Relaxed structures: CdSe/Zn0.25Mg0.75Se0.625Te0.375 on Zn0.125Cd0.875Se(001)

Each layer is strained to the substrate's lattice, and an alloy is one quasirandom cell.

Bulk Zn0.25Mg0.75Se0.625Te0.375, strained in its (001) plane (12 Mg, 10 Se, 6 Te and 4 Zn atoms), relaxed in r2SCAN+rVV10:
32
Lattice="8.5659 0 0 0 8.5659 0 0 0 12.0427" pbc="T T T"
Mg 4.285 4.139 0.728
Mg 8.551 4.162 0.697
Mg 0.117 0.115 0.799
Zn 4.203 0.08 0.827
Se 2.206 0.046 2.278
Te 6.37 0.027 2.362
Te 2.133 4.275 2.4
Te 6.419 4.26 2.483
Mg 2.169 1.998 3.915
Zn 6.409 6.472 3.94
Mg 2.166 6.606 3.87
Zn 6.415 2.094 3.979
Se 4.33 2.039 5.329
Se 8.534 2.088 5.272
Se 4.326 6.543 5.332
Se 8.53 6.487 5.269
Mg 0.062 4.28 6.626
Mg 4.196 4.28 6.618
Zn 4.309 0.024 6.753
Mg 8.525 0.017 6.768
Se 2.206 0.047 8.105
Se 6.35 0.059 8.163
Se 2.141 4.232 8.162
Te 6.403 4.221 8.241
Mg 2.179 6.445 9.492
Mg 6.393 6.565 9.641
Mg 2.171 2.112 9.694
Mg 6.393 1.991 9.867
Se 0.041 2.096 11.208
Te 0.044 6.462 11.227
Se 4.236 2.024 11.308
Te 4.242 6.505 11.331

A superlattice of the two layers (24 Cd, 17 Mg, 39 Se, 9 Te and 7 Zn atoms), relaxed in r2SCAN:
96
Lattice="8.5659 0 0 0 8.5659 0 0 0 36.6435" pbc="T T T"
Cd 4.301 4.314 0.709
Cd 8.546 4.313 0.67
Cd 4.324 8.557 0.76
Cd 8.522 8.557 0.757
Se 2.13 4.298 2.239
Se 6.434 4.3 2.281
Se 2.139 8.564 2.267
Se 6.424 8.563 2.351
Cd 2.135 2.156 3.805
Cd 2.135 6.422 3.824
Cd 6.422 2.172 3.853
Cd 6.422 6.407 3.877
Se 0.009 2.147 5.394
Se 4.264 2.148 5.391
Se 0.011 6.423 5.411
Se 4.263 6.423 5.408
Cd 4.269 0.007 6.954
Cd 8.565 0.007 6.955
Cd 0.001 4.279 6.96
Cd 4.268 4.28 6.96
Se 2.133 0.001 8.528
Se 6.417 0.001 8.512
Se 2.134 4.278 8.526
Se 6.418 4.278 8.51
Cd 2.124 2.142 10.086
Cd 6.415 2.14 10.072
Cd 2.126 6.419 10.079
Cd 6.418 6.42 10.065
Se 4.275 2.147 11.633
Se 8.55 2.154 11.648
Se 4.277 6.412 11.626
Se 8.552 6.405 11.642
Cd 4.286 4.281 13.199
Cd 8.551 4.281 13.234
Cd 0 8.562 13.176
Cd 4.27 8.561 13.167
Se 2.139 8.558 14.736
Se 6.415 8.559 14.716
Se 2.152 4.279 14.773
Se 6.402 4.28 14.797
Cd 2.16 2.12 16.309
Cd 6.398 2.097 16.309
Cd 2.164 6.434 16.315
Cd 6.397 6.461 16.314
Se 8.562 2.126 17.85
Se 8.562 6.43 17.844
Se 4.281 2.048 17.917
Se 4.282 6.513 17.916
Mg 4.303 4.284 19.223
Mg 8.539 4.281 19.24
Mg 0.102 8.557 19.271
Zn 4.25 8.564 19.338
Se 2.208 8.552 20.738
Te 2.149 4.293 20.886
Te 6.394 8.554 20.881
Te 6.41 4.288 21.002
Mg 2.171 1.975 22.346
Mg 2.174 6.59 22.391
Zn 6.416 2.092 22.458
Zn 6.415 6.468 22.492
Se 8.552 2.08 23.739
Se 4.316 2.032 23.796
Se 8.55 6.476 23.797
Se 4.321 6.528 23.858
Mg 0.087 4.253 25.124
Mg 4.207 4.253 25.126
Zn 4.308 0.029 25.248
Mg 8.542 0.023 25.263
Se 2.209 0.05 26.604
Se 6.359 0.059 26.645
Se 2.154 4.221 26.662
Te 6.42 4.213 26.735
Mg 2.185 6.438 27.976
Mg 6.386 6.567 28.128
Mg 2.178 2.106 28.192
Mg 6.394 1.976 28.356
Se 0.045 2.087 29.683
Te 0.046 6.488 29.701
Se 4.24 2.024 29.789
Te 4.239 6.514 29.815
Mg 4.29 4.143 31.237
Mg 8.547 4.168 31.177
Mg 0.149 0.128 31.34
Zn 4.199 0.086 31.364
Se 2.216 0.055 32.854
Te 6.381 0.056 32.886
Te 2.119 4.257 32.876
Te 6.435 4.274 32.959
Zn 6.418 6.476 34.422
Mg 2.16 6.551 34.382
Mg 2.163 2.043 34.473
Zn 6.421 2.142 34.491
Se 4.348 2.131 35.847
Se 8.515 2.115 35.82
Se 4.341 6.459 35.785
Se 8.516 6.474 35.76
